Relaxed structures: Fd-3m HfW2(100) on Pnma TiSi(110)

4 cells of HfW2(100) on 3 of TiSi(110), with [001] along [1-10]; the film is strained by −1.0% and −1.5% in the plane and +1.2% along its normal. The learned potential PET-MAD placed the film on the substrate, for up to three pairs of terminations. DFT then relaxed up to 6 Å on each side of the interface, with the rest of the substrate held and the rest of the film rigid, and the same atoms of each slab alone.

The interface (28 Hf, 48 Si, 48 Ti and 56 W atoms), relaxed in r2SCAN+rVV10:
180
Lattice="0 7.4433 0 -14.9643 0 0 0 0 38.4" pbc="T T F"
Si -13.129 0.611 6.518
Si -8.141 0.611 6.518
Si -3.152 0.611 6.518
Ti -10.615 0.014 7.136
Ti -5.627 0.014 7.136
Ti -0.639 0.014 7.136
Ti -14.362 2.746 7.636
Ti -9.374 2.746 7.636
Ti -4.386 2.746 7.636
Si -11.831 2.145 7.719
Si -6.843 2.145 7.719
Si -1.855 2.145 7.719
Si -14.331 5.261 7.989
Si -9.343 5.261 7.989
Si -4.355 5.261 7.989
Ti -11.873 4.509 8.648
Ti -6.884 4.509 8.648
Ti -1.896 4.509 8.648
Ti -13.111 7.362 9.046
Ti -8.123 7.362 9.046
Ti -3.135 7.362 9.046
Si -10.696 6.593 9.466
Si -5.708 6.593 9.466
Si -0.72 6.593 9.466
Si -13.149 2.371 9.77
Si -8.161 2.371 9.77
Si -3.172 2.371 9.77
Ti -10.604 1.622 10.144
Ti -5.616 1.622 10.144
Ti -0.628 1.622 10.144
Ti -14.319 4.509 10.586
Ti -9.331 4.509 10.586
Ti -4.343 4.509 10.586
Si -11.732 3.751 11.052
Si -6.744 3.751 11.052
Si -1.756 3.751 11.052
Si -14.239 6.955 11.318
Si -9.251 6.955 11.318
Si -4.263 6.955 11.318
Ti -11.835 6.202 11.739
Ti -6.847 6.202 11.739
Ti -1.859 6.202 11.739
Ti -13.11 1.627 12.19
Ti -8.121 1.627 12.19
Ti -3.133 1.627 12.19
Si -10.698 0.879 12.608
Si -5.71 0.879 12.608
Si -0.722 0.879 12.608
Si -13.192 4.101 12.887
Si -8.204 4.101 12.887
Si -3.216 4.101 12.887
Ti -10.616 3.353 13.304
Ti -5.627 3.353 13.304
Ti -0.639 3.353 13.304
Ti -9.322 6.261 13.743
Ti -14.33 6.241 13.755
Ti -4.366 6.209 13.768
Si -1.804 5.493 14.126
Si -6.744 5.446 14.231
Si -11.741 5.527 14.188
Si -9.254 1.305 14.439
Si -4.266 1.201 14.514
Si -14.235 1.26 14.518
Ti -6.844 0.463 14.949
Ti -1.843 0.489 14.906
Ti -11.787 0.587 14.909
Ti -13.065 3.448 15.309
Ti -8.067 3.368 15.322
Ti -3.143 3.331 15.425
Si -5.667 2.544 15.834
Si -0.72 2.622 15.804
Si -10.577 2.767 15.785
Si -3.205 5.786 16.01
Si -8.229 5.865 15.991
Si -13.151 6.019 16.027
Ti -0.587 5.141 16.213
Ti -10.66 5.262 16.48
Ti -5.634 4.954 16.591
Ti -9.314 0.633 16.819
Ti -4.407 0.307 17.016
Ti -14.288 0.659 17.149
Si -1.803 7.191 17.362
Si -14.206 3.27 17.526
Si -11.749 7.411 17.521
Si -6.958 6.911 17.751
Ti -6.96 1.918 17.925
Ti -11.768 2.409 17.931
Si -4.394 2.658 17.975
Ti -8.391 4.664 18.12
Ti -1.706 2.357 18.203
Ti -3.139 4.786 18.384
Ti -13.106 5.547 18.488
Si -0.647 5.154 18.648
Si -9.17 2.275 19.008
Si -10.883 4.559 19.028
Si -5.023 6.159 19.062
Hf -10.029 7.159 19.668
Hf -6.162 3.722 19.801
Hf -2.521 7.248 19.888
Hf -13.816 3.325 20.047
W -5.388 0.86 20.335
W -12.806 0.578 20.358
W -3.405 2.609 20.473
W -7.211 6.39 20.455
W -10.979 2.519 20.671
W -9.024 4.388 20.677
W -1.663 4.351 20.726
W -14.593 6.272 20.659
Hf -8.099 1.64 21.579
Hf -11.892 5.317 21.604
Hf -4.359 5.398 21.62
Hf -0.694 1.595 21.676
W -10.963 0.649 22.493
W -3.503 0.721 22.485
W -5.311 2.581 22.456
W -7.168 4.462 22.524
W -9.04 6.309 22.501
W -12.811 2.488 22.561
W -14.703 4.399 22.587
W -1.584 6.298 22.553
Hf -6.261 7.242 23.43
Hf -9.998 3.477 23.472
Hf -2.548 3.477 23.495
Hf -13.738 7.194 23.479
W -9.066 0.698 24.425
W -7.188 2.56 24.424
W -5.332 4.43 24.434
W -10.935 6.274 24.427
W -3.471 6.296 24.438
W -1.606 0.698 24.451
W -14.681 2.541 24.461
W -12.807 4.408 24.459
Hf -11.877 1.628 25.396
Hf -4.394 1.628 25.396
Hf -8.136 5.349 25.396
Hf -0.653 5.349 25.396
W -14.682 0.697 26.353
W -7.2 0.697 26.353
W -9.071 2.558 26.353
W -1.589 2.558 26.353
W -10.941 4.419 26.353
W -3.459 4.419 26.353
W -12.812 6.28 26.353
W -5.33 6.28 26.353
Hf -13.747 3.488 27.331
Hf -6.265 3.488 27.331
Hf -10.006 7.21 27.331
Hf -2.523 7.21 27.331
W -12.813 0.695 28.27
W -5.33 0.695 28.27
W -10.938 2.56 28.27
W -3.455 2.56 28.27
W -9.072 4.417 28.27
W -1.589 4.417 28.27
W -14.679 6.281 28.27
W -7.197 6.281 28.27
Hf -8.133 1.628 29.239
Hf -0.65 1.628 29.239
Hf -11.874 5.35 29.239
Hf -4.391 5.35 29.239
W -10.939 0.699 30.192
W -3.457 0.699 30.192
W -12.805 2.553 30.193
W -5.322 2.553 30.193
W -14.68 4.421 30.192
W -7.198 4.421 30.192
W -9.063 6.275 30.193
W -1.581 6.275 30.193
Hf -10.003 3.49 31.088
Hf -2.521 3.49 31.088
Hf -13.744 7.212 31.088
Hf -6.262 7.212 31.088
W -8.996 0.767 31.947
W -1.514 0.767 31.947
W -14.752 2.501 31.95
W -7.27 2.501 31.95
W -12.737 4.489 31.947
W -5.255 4.489 31.947
W -11.011 6.222 31.95
W -3.529 6.222 31.95

The strained slab of Fd-3m HfW2(100) alone (28 Hf and 56 W atoms), relaxed in r2SCAN+rVV10:
84
Lattice="0 7.4433 0 -14.9643 0 0 0 0 25.6" pbc="T T F"
Hf -13.742 3.501 6.773
Hf -6.26 3.501 6.773
Hf -10.001 7.221 6.772
Hf -2.518 7.221 6.773
W -12.811 0.68 7.462
W -5.329 0.68 7.461
W -10.934 2.598 7.462
W -3.452 2.599 7.462
W -9.07 4.402 7.463
W -1.589 4.4 7.462
W -14.675 6.32 7.463
W -7.192 6.321 7.462
Hf -8.131 1.639 8.48
Hf -0.649 1.639 8.48
Hf -11.872 5.361 8.481
Hf -4.39 5.361 8.48
W -10.945 0.714 9.388
W -3.463 0.714 9.388
W -12.8 2.564 9.388
W -5.318 2.564 9.388
W -14.686 4.436 9.388
W -7.204 4.435 9.388
W -9.059 6.286 9.388
W -1.577 6.286 9.388
Hf -10.002 3.499 10.332
Hf -2.52 3.499 10.332
Hf -13.743 7.221 10.332
Hf -6.261 7.221 10.332
W -9.075 0.708 11.309
W -1.592 0.708 11.309
W -14.67 2.569 11.309
W -7.188 2.569 11.309
W -12.816 4.43 11.309
W -5.333 4.43 11.309
W -10.929 6.291 11.309
W -3.447 6.291 11.309
Hf -11.872 1.638 12.265
Hf -4.39 1.638 12.265
Hf -8.131 5.36 12.265
Hf -0.649 5.36 12.265
W -14.678 0.708 13.222
W -7.196 0.708 13.222
W -9.067 2.569 13.222
W -1.585 2.569 13.222
W -10.937 4.43 13.222
W -3.455 4.43 13.222
W -12.808 6.29 13.222
W -5.326 6.29 13.222
Hf -13.743 3.499 14.2
Hf -6.261 3.499 14.2
Hf -10.002 7.221 14.2
Hf -2.519 7.221 14.2
W -12.809 0.706 15.139
W -5.326 0.706 15.139
W -10.934 2.57 15.139
W -3.451 2.57 15.139
W -9.067 4.428 15.139
W -1.585 4.428 15.139
W -14.675 6.292 15.139
W -7.192 6.292 15.139
Hf -8.129 1.639 16.108
Hf -0.646 1.639 16.108
Hf -11.87 5.361 16.108
Hf -4.387 5.361 16.108
W -10.935 0.71 17.061
W -3.453 0.71 17.061
W -12.8 2.564 17.061
W -5.318 2.564 17.061
W -14.676 4.432 17.061
W -7.194 4.432 17.061
W -9.059 6.286 17.061
W -1.577 6.286 17.061
Hf -9.999 3.501 17.957
Hf -2.517 3.501 17.957
Hf -13.74 7.223 17.957
Hf -6.258 7.223 17.957
W -8.992 0.778 18.816
W -1.51 0.778 18.816
W -14.748 2.511 18.819
W -7.266 2.511 18.819
W -12.733 4.5 18.816
W -5.251 4.5 18.816
W -11.007 6.233 18.819
W -3.525 6.233 18.819

The interface (28 Hf, 48 Si, 48 Ti and 56 W atoms), relaxed in r2SCAN+rVV10:
180
Lattice="0 7.4433 0 -14.9643 0 0 0 0 40.32" pbc="T T F"
Si -13.129 0.611 7.418
Si -8.141 0.611 7.418
Si -3.152 0.611 7.418
Ti -10.615 0.014 8.036
Ti -5.627 0.014 8.036
Ti -0.639 0.014 8.036
Ti -14.362 2.746 8.536
Ti -9.374 2.746 8.536
Ti -4.386 2.746 8.536
Si -11.831 2.145 8.619
Si -6.843 2.145 8.619
Si -1.855 2.145 8.619
Si -14.331 5.261 8.889
Si -9.343 5.261 8.889
Si -4.355 5.261 8.889
Ti -11.873 4.509 9.548
Ti -6.884 4.509 9.548
Ti -1.896 4.509 9.548
Ti -13.111 7.362 9.946
Ti -8.123 7.362 9.946
Ti -3.135 7.362 9.946
Si -10.696 6.593 10.366
Si -5.708 6.593 10.366
Si -0.72 6.593 10.366
Si -13.149 2.371 10.67
Si -8.161 2.371 10.67
Si -3.172 2.371 10.67
Ti -10.604 1.622 11.044
Ti -5.616 1.622 11.044
Ti -0.628 1.622 11.044
Ti -14.319 4.509 11.485
Ti -9.331 4.509 11.485
Ti -4.343 4.509 11.485
Si -11.732 3.751 11.952
Si -6.744 3.751 11.952
Si -1.756 3.751 11.952
Si -14.239 6.955 12.218
Si -9.251 6.955 12.218
Si -4.263 6.955 12.218
Ti -11.835 6.202 12.639
Ti -6.847 6.202 12.639
Ti -1.859 6.202 12.639
Ti -13.11 1.627 13.09
Ti -8.121 1.627 13.09
Ti -3.133 1.627 13.09
Si -10.698 0.879 13.508
Si -5.71 0.879 13.508
Si -0.722 0.879 13.508
Si -13.192 4.101 13.787
Si -8.204 4.101 13.787
Si -3.216 4.101 13.787
Ti -10.616 3.353 14.204
Ti -5.627 3.353 14.204
Ti -0.639 3.353 14.204
Ti -4.393 6.202 14.63
Ti -14.351 6.231 14.675
Ti -9.357 6.214 14.677
Si -6.775 5.432 15.136
Si -11.825 5.548 15.065
Si -1.807 5.501 15.062
Si -14.217 1.194 15.425
Si -9.252 1.192 15.395
Si -4.223 1.176 15.435
Ti -6.83 0.403 15.866
Ti -1.811 0.502 15.889
Ti -11.808 0.569 15.863
Ti -8.047 3.276 16.126
Ti -13.021 3.376 16.12
Ti -3.087 3.356 16.359
Si -0.586 2.687 16.583
Si -5.626 2.506 16.698
Si -10.543 2.712 16.703
Si -3.275 5.902 16.851
Si -8.264 5.742 17.009
Si -13.292 5.981 17.055
Ti -10.739 5.245 17.233
Ti -0.713 5.256 17.296
Ti -5.728 4.908 17.461
Ti -9.412 0.536 17.945
Ti -4.455 0.328 18.055
Ti -14.463 0.91 18.265
Si -13.99 3.682 18.339
Si -11.916 7.367 18.43
Ti -7.115 1.838 18.572
Ti -8.879 3.74 18.572
Si -6.926 6.877 18.639
Si -1.335 3.234 18.687
Ti -11.881 2.474 18.776
Si -1.748 7.008 18.861
Si -4.814 2.839 19.034
Ti -3.325 4.817 19.005
Si -11.026 4.624 19.558
Ti -13.405 5.667 19.913
Ti -2.618 1.826 20.112
Si -5.751 5.61 20.349
Si -9.575 1.932 20.358
W -14.491 2.809 20.616
W -10.651 6.786 20.629
W -12.738 0.952 20.718
W -5.265 1.058 20.739
W -1.37 4.833 20.708
W -6.955 3.041 20.776
W -3.291 6.628 20.824
W -8.944 4.876 20.98
Hf -7.886 0.132 21.661
Hf -0.469 0.107 21.684
Hf -4.154 3.816 21.805
Hf -11.706 3.745 21.864
W -1.387 2.874 22.638
W -14.487 4.739 22.59
W -12.596 6.596 22.642
W -10.757 1.028 22.667
W -3.289 1.027 22.704
W -8.86 2.927 22.733
W -6.97 4.782 22.722
W -5.135 6.65 22.735
Hf -13.566 1.944 23.615
Hf -6.062 1.97 23.634
Hf -9.81 5.702 23.623
Hf -2.304 5.681 23.635
W -8.862 1.033 24.583
W -1.372 1.028 24.581
W -10.748 2.88 24.61
W -3.244 2.894 24.597
W -12.624 4.754 24.573
W -5.121 4.755 24.617
W -14.488 6.604 24.566
W -7.004 6.627 24.611
Hf -11.686 0.094 25.536
Hf -0.445 3.821 25.528
Hf -4.187 0.107 25.559
Hf -7.938 3.824 25.553
W -14.481 1.032 26.511
W -6.999 1.032 26.511
W -12.611 2.893 26.511
W -5.128 2.893 26.511
W -10.74 4.754 26.511
W -3.258 4.754 26.511
W -8.869 6.615 26.511
W -1.387 6.615 26.511
Hf -9.805 1.963 27.468
Hf -2.322 1.963 27.468
Hf -13.546 5.684 27.468
Hf -6.064 5.684 27.468
W -12.613 1.035 28.422
W -5.13 1.035 28.422
W -14.481 2.892 28.422
W -6.999 2.892 28.422
W -8.872 4.757 28.422
W -1.389 4.757 28.422
W -10.74 6.614 28.422
W -3.258 6.614 28.422
Hf -7.934 0.103 29.384
Hf -0.452 0.103 29.384
Hf -11.676 3.824 29.384
Hf -4.194 3.824 29.384
W -10.74 1.035 30.333
W -3.257 1.035 30.333
W -8.872 2.893 30.334
W -1.39 2.893 30.334
W -14.481 4.757 30.333
W -6.999 4.757 30.333
W -12.613 6.615 30.334
W -5.131 6.615 30.334
Hf -13.548 1.964 31.265
Hf -6.066 1.964 31.265
Hf -9.807 5.685 31.265
Hf -2.325 5.685 31.265
W -8.867 1.026 32.236
W -1.385 1.026 32.236
W -10.753 2.902 32.24
W -3.271 2.902 32.24
W -12.608 4.747 32.236
W -5.126 4.747 32.236
W -14.494 6.624 32.24
W -7.012 6.624 32.24
Hf -11.679 0.106 32.954
Hf -4.197 0.106 32.954
Hf -7.938 3.828 32.954
Hf -0.456 3.828 32.954

The strained slab of Fd-3m HfW2(100) alone (28 Hf and 56 W atoms), relaxed in r2SCAN+rVV10:
84
Lattice="0 7.4433 0 -14.9643 0 0 0 0 25.6" pbc="T T F"
W -12.674 0.909 6.771
W -5.192 0.909 6.771
W -14.47 2.577 6.772
W -6.987 2.578 6.772
W -8.934 4.63 6.771
W -1.451 4.63 6.771
W -10.728 6.3 6.772
W -3.245 6.3 6.772
Hf -11.702 3.604 7.636
Hf -4.219 3.604 7.636
Hf -7.96 7.326 7.636
Hf -0.478 7.326 7.636
W -10.764 0.817 8.524
W -3.282 0.817 8.524
W -8.898 2.67 8.524
W -1.416 2.67 8.524
W -14.505 4.539 8.524
W -7.023 4.539 8.524
W -12.639 6.391 8.524
W -5.157 6.391 8.524
Hf -13.572 1.744 9.515
Hf -6.09 1.744 9.515
Hf -9.831 5.465 9.515
Hf -2.349 5.465 9.515
W -8.897 0.812 10.457
W -1.415 0.812 10.457
W -10.765 2.675 10.457
W -3.283 2.675 10.457
W -12.638 4.534 10.457
W -5.155 4.534 10.457
W -14.506 6.397 10.457
W -7.024 6.397 10.457
Hf -7.96 3.604 11.414
Hf -0.478 3.604 11.414
Hf -11.702 7.326 11.414
Hf -4.219 7.326 11.414
W -14.508 0.813 12.377
W -7.026 0.813 12.377
W -12.637 2.674 12.377
W -5.155 2.674 12.377
W -10.767 4.535 12.377
W -3.284 4.535 12.377
W -8.896 6.396 12.377
W -1.414 6.396 12.377
Hf -9.831 1.744 13.333
Hf -2.349 1.744 13.333
Hf -13.572 5.465 13.333
Hf -6.09 5.465 13.333
W -12.639 0.816 14.288
W -5.157 0.816 14.288
W -14.508 2.673 14.288
W -7.025 2.673 14.288
W -8.898 4.538 14.288
W -1.416 4.538 14.288
W -10.766 6.395 14.288
W -3.284 6.395 14.288
Hf -11.702 3.606 15.25
Hf -4.22 3.606 15.25
Hf -7.961 7.327 15.25
Hf -0.479 7.327 15.25
W -10.766 0.816 16.199
W -3.284 0.816 16.199
W -8.899 2.674 16.2
W -1.417 2.674 16.2
W -14.507 4.538 16.199
W -7.025 4.538 16.199
W -12.64 6.396 16.2
W -5.158 6.396 16.2
Hf -13.575 1.745 17.131
Hf -6.093 1.745 17.131
Hf -9.834 5.466 17.131
Hf -2.352 5.466 17.131
W -8.894 0.807 18.102
W -1.412 0.807 18.102
W -10.78 2.683 18.105
W -3.297 2.683 18.105
W -12.635 4.529 18.102
W -5.153 4.529 18.102
W -14.521 6.405 18.105
W -7.039 6.405 18.105
Hf -7.965 3.609 18.82
Hf -0.483 3.609 18.82
Hf -11.706 7.331 18.82
Hf -4.224 7.331 18.82

The interface (28 Hf, 48 Si, 48 Ti and 56 W atoms), relaxed in r2SCAN+rVV10:
180
Lattice="0 7.4433 0 -14.9643 0 0 0 0 38.4" pbc="T T F"
Si -10.524 4.837 6.646
Si -5.536 4.837 6.646
Si -0.548 4.837 6.646
Ti -13.018 5.649 6.575
Ti -8.03 5.649 6.575
Ti -3.042 5.649 6.575
Si -13.182 0.673 6.87
Si -8.194 0.673 6.87
Si -3.206 0.673 6.87
Ti -10.599 7.326 7.524
Ti -5.611 7.326 7.524
Ti -0.623 7.326 7.524
Ti -14.327 2.788 7.951
Ti -9.339 2.788 7.951
Ti -4.351 2.788 7.951
Si -11.782 2.088 8.121
Si -6.794 2.088 8.121
Si -1.806 2.088 8.121
Si -14.282 5.229 8.634
Si -9.294 5.229 8.634
Si -4.306 5.229 8.634
Ti -11.848 4.489 9.008
Ti -6.86 4.489 9.008
Ti -1.872 4.489 9.008
Ti -13.114 7.371 9.453
Ti -8.126 7.371 9.453
Ti -3.138 7.371 9.453
Si -10.722 6.614 9.916
Si -5.734 6.614 9.916
Si -0.746 6.614 9.916
Si -13.161 2.362 10.149
Si -8.173 2.362 10.149
Si -3.185 2.362 10.149
Ti -10.61 1.622 10.554
Ti -5.622 1.622 10.554
Ti -0.634 1.622 10.554
Ti -14.329 4.475 11.06
Ti -9.341 4.475 11.06
Ti -4.353 4.475 11.06
Si -11.75 3.738 11.457
Si -6.762 3.738 11.457
Si -1.774 3.738 11.457
Si -14.242 6.939 11.727
Si -9.254 6.939 11.727
Si -4.266 6.939 11.727
Ti -11.831 6.191 12.144
Ti -6.843 6.191 12.144
Ti -1.855 6.191 12.144
Ti -13.11 1.627 12.614
Ti -8.121 1.627 12.614
Ti -3.133 1.627 12.614
Si -5.697 0.892 12.997
Si -0.718 0.874 13.043
Si -10.68 0.855 13.058
Si -3.206 4.145 13.244
Si -13.199 4.092 13.319
Si -8.187 4.119 13.307
Ti -10.61 3.33 13.709
Ti -5.606 3.369 13.688
Ti -0.653 3.347 13.763
Ti -14.359 6.205 14.247
Ti -9.358 6.191 14.207
Ti -4.385 6.215 14.186
Si -11.799 5.431 14.672
Si -6.83 5.494 14.713
Si -1.814 5.475 14.675
Si -14.247 1.219 14.898
Si -9.194 1.155 14.932
Si -4.283 1.212 14.891
Ti -6.814 0.557 15.237
Ti -11.817 0.412 15.384
Ti -1.884 0.476 15.35
Ti -3.108 3.33 15.508
Ti -13.088 3.295 15.731
Ti -8.116 3.435 15.684
Si -10.552 2.56 16.134
Si -5.634 2.689 16.122
Si -0.72 2.601 16.272
Si -13.294 5.691 16.645
Si -3.347 5.862 16.551
Ti -10.759 4.881 16.942
Ti -5.685 5.013 17.026
Ti -0.856 5.038 17.154
Ti -14.495 0.462 17.299
Ti -9.522 0.233 17.442
Ti -4.42 0.816 17.464
Si -6.85 7.23 17.625
Si -3.463 3.762 17.797
Ti -11.942 1.765 17.932
Si -8.242 5.027 17.852
Si -2.087 7.305 17.927
Ti -7.286 2.37 17.986
Si -14.146 3.204 18.109
Si -11.981 6.728 18.377
Ti -1.609 2.278 18.816
Si -9.558 2.458 19.268
W -10.126 5.333 19.614
W -12.01 3.459 19.727
W -2.566 5.185 19.665
W -8.224 7.013 19.727
W -6.067 1.12 19.755
W -13.717 1.402 19.801
W -4.646 3.171 19.787
W -0.614 6.923 19.771
Hf -3.436 0.469 20.649
Hf -7.362 4.158 20.586
Hf -11.002 0.542 20.709
Hf -14.808 4.195 20.66
W -8.196 1.437 21.593
W -0.711 1.414 21.61
W -2.604 3.27 21.56
W -4.473 5.114 21.551
W -11.955 5.172 21.614
W -10.112 3.335 21.65
W -6.377 6.926 21.669
W -13.806 6.993 21.681
Hf -5.386 2.316 22.575
Hf -12.887 2.369 22.592
Hf -9.162 6.073 22.562
Hf -1.655 6.052 22.553
W -10.073 1.417 23.536
W -2.602 1.407 23.52
W -8.201 3.27 23.513
W -0.731 3.27 23.521
W -13.822 5.129 23.549
W -6.335 5.113 23.52
W -4.454 6.966 23.52
W -11.944 7.003 23.55
Hf -14.762 0.484 24.492
Hf -7.268 0.471 24.487
Hf -11.011 4.207 24.493
Hf -3.53 4.191 24.469
W -11.946 1.406 25.448
W -4.463 1.406 25.448
W -13.816 3.267 25.448
W -6.334 3.267 25.448
W -8.204 5.128 25.448
W -0.722 5.128 25.448
W -10.075 6.988 25.448
W -2.593 6.988 25.448
Hf -9.14 2.336 26.405
Hf -1.658 2.336 26.405
Hf -12.881 6.058 26.405
Hf -5.399 6.058 26.405
W -13.814 1.409 27.36
W -6.332 1.409 27.36
W -11.946 3.266 27.36
W -4.464 3.266 27.36
W -10.073 5.13 27.36
W -2.591 5.13 27.36
W -8.205 6.987 27.36
W -0.723 6.987 27.36
Hf -11.01 0.476 28.322
Hf -3.528 0.476 28.322
Hf -14.751 4.198 28.322
Hf -7.269 4.198 28.322
W -8.205 1.409 29.271
W -0.723 1.409 29.271
W -10.072 3.267 29.271
W -2.59 3.267 29.271
W -11.946 5.13 29.271
W -4.464 5.13 29.271
W -13.813 6.988 29.271
W -6.331 6.988 29.271
Hf -12.879 2.337 30.203
Hf -5.396 2.337 30.203
Hf -9.137 6.059 30.203
Hf -1.655 6.059 30.203
W -10.077 1.399 31.174
W -2.595 1.399 31.174
W -8.191 3.276 31.177
W -0.709 3.276 31.177
W -13.818 5.121 31.174
W -6.336 5.121 31.174
W -11.932 6.998 31.177
W -4.45 6.998 31.177
Hf -14.748 0.48 31.892
Hf -7.265 0.48 31.892
Hf -11.006 4.202 31.892
Hf -3.524 4.202 31.892
